Relaxed surfaces of AlGe2AsTi4O16 (Pmma)

Miller indices refer to the conventional cell with roughly a = 6.4 Å, b = 5.8 Å, c = 12.7 Å. A slab's termination, or an adsorbate's site, needn't be the most stable one. Unless it was free, the lattice is the bulk crystal's, which may come from another functional.

A (001) slab (2 Al, 2 As, 4 Ge, 32 O and 8 Ti atoms), relaxed in r2SCAN+rVV10:
48
Lattice="5.7892 0 0 0 6.371 0 0 0 26.691" pbc="T T F"
O 0 4.778 7.303
O 2.895 4.778 7.331
Ti 1.438 4.778 8.389
Ti 4.352 4.778 8.389
O 1.462 0.419 8.511
O 4.327 0.419 8.511
O 1.462 2.767 8.511
O 4.327 2.767 8.511
Al 0 1.593 8.747
Ge 2.895 1.593 8.732
O 0 4.778 9.861
O 2.895 4.778 9.921
O 0 1.593 10.607
O 2.895 1.593 10.595
Ge 0 4.778 11.636
As 2.895 4.778 11.654
Ti 1.436 1.593 11.836
Ti 4.353 1.593 11.836
O 1.488 3.567 11.771
O 4.301 3.567 11.771
O 1.488 5.99 11.771
O 4.301 5.99 11.771
O 0 1.593 13.126
O 2.895 1.593 13.151
O 2.895 4.778 13.54
O 0 4.778 13.565
O 1.488 0.381 14.92
O 4.301 0.381 14.92
O 1.488 2.804 14.92
O 4.301 2.804 14.92
Ti 1.436 4.778 14.855
Ti 4.353 4.778 14.855
As 2.895 1.593 15.037
Ge 0 1.593 15.055
O 0 4.778 16.084
O 2.895 4.778 16.096
O 0 1.593 16.83
O 2.895 1.593 16.77
Al 0 4.778 17.944
Ge 2.895 4.778 17.959
O 1.462 3.604 18.18
O 4.327 3.604 18.18
O 1.462 5.952 18.18
O 4.327 5.952 18.18
Ti 1.438 1.593 18.302
Ti 4.352 1.593 18.302
O 0 1.593 19.388
O 2.895 1.593 19.36

A (001) slab (4 Al, 4 As, 8 Ge, 64 O and 16 Ti atoms), relaxed in r2SCAN+rVV10 with the first 52 atoms held:
96
Lattice="5.7892 0 0 0 6.371 0 0 0 39.402" pbc="T T F"
O 0 1.593 13.076
O 2.895 1.593 13.117
O 0 4.778 13.615
O 2.895 4.778 13.574
O 1.488 0.389 14.908
O 4.301 0.389 14.908
Ge 0 1.593 14.943
As 2.895 1.593 14.946
O 1.488 2.797 14.908
O 4.301 2.797 14.908
Ti 1.44 4.778 14.946
Ti 4.35 4.778 14.946
O 0 4.778 16.132
O 2.895 4.778 16.126
O 2.895 1.593 16.727
O 0 1.593 16.772
Ti 1.43 1.593 18.128
Ti 4.359 1.593 18.128
O 1.466 3.56 18.084
O 4.323 3.56 18.084
Al 0 4.778 18.128
Ge 2.895 4.778 18.146
O 1.466 5.996 18.084
O 4.323 5.996 18.084
O 0 1.593 19.341
O 2.895 1.593 19.34
O 0 4.778 20.061
O 2.895 4.778 20.062
O 1.466 0.375 21.318
O 4.323 0.375 21.318
Al 0 1.593 21.274
Ge 2.895 1.593 21.256
O 1.466 2.811 21.318
O 4.323 2.811 21.318
Ti 1.43 4.778 21.274
Ti 4.359 4.778 21.274
O 0 4.778 22.63
O 2.895 4.778 22.675
O 0 1.593 23.27
O 2.895 1.593 23.276
Ti 1.44 1.593 24.456
Ti 4.35 1.593 24.456
O 1.488 3.574 24.494
O 4.301 3.574 24.494
Ge 0 4.778 24.459
As 2.895 4.778 24.456
O 1.488 5.982 24.494
O 4.301 5.982 24.494
O 0 1.593 25.787
O 2.895 1.593 25.828
O 0 4.778 26.326
O 2.895 4.778 26.285
O 0 4.778 7.344
O 2.895 4.778 7.373
Ti 1.438 4.778 8.431
Ti 4.352 4.778 8.431
O 1.462 0.421 8.498
O 4.327 0.421 8.498
O 1.462 2.765 8.498
O 4.327 2.765 8.498
Al 0 1.593 8.715
Ge 2.895 1.593 8.7
O 0 4.778 9.907
O 2.895 4.778 9.965
O 0 1.593 10.573
O 2.895 1.593 10.566
Ge 0 4.778 11.699
As 2.895 4.778 11.711
Ti 1.437 1.593 11.787
Ti 4.353 1.593 11.787
O 1.488 3.56 11.795
O 4.301 3.56 11.795
O 1.488 5.996 11.795
O 4.301 5.996 11.795
O 1.488 0.375 27.607
O 4.301 0.375 27.607
O 1.488 2.811 27.607
O 4.301 2.811 27.607
Ti 1.437 4.778 27.615
Ti 4.353 4.778 27.615
Ge 0 1.593 27.703
As 2.895 1.593 27.691
O 0 4.778 28.829
O 2.895 4.778 28.836
O 2.895 1.593 29.437
O 0 1.593 29.495
Al 0 4.778 30.687
Ge 2.895 4.778 30.702
O 1.462 3.606 30.904
O 4.327 3.606 30.904
O 1.462 5.95 30.904
O 4.327 5.95 30.904
Ti 1.438 1.593 30.971
Ti 4.352 1.593 30.971
O 2.895 1.593 32.029
O 0 1.593 32.058
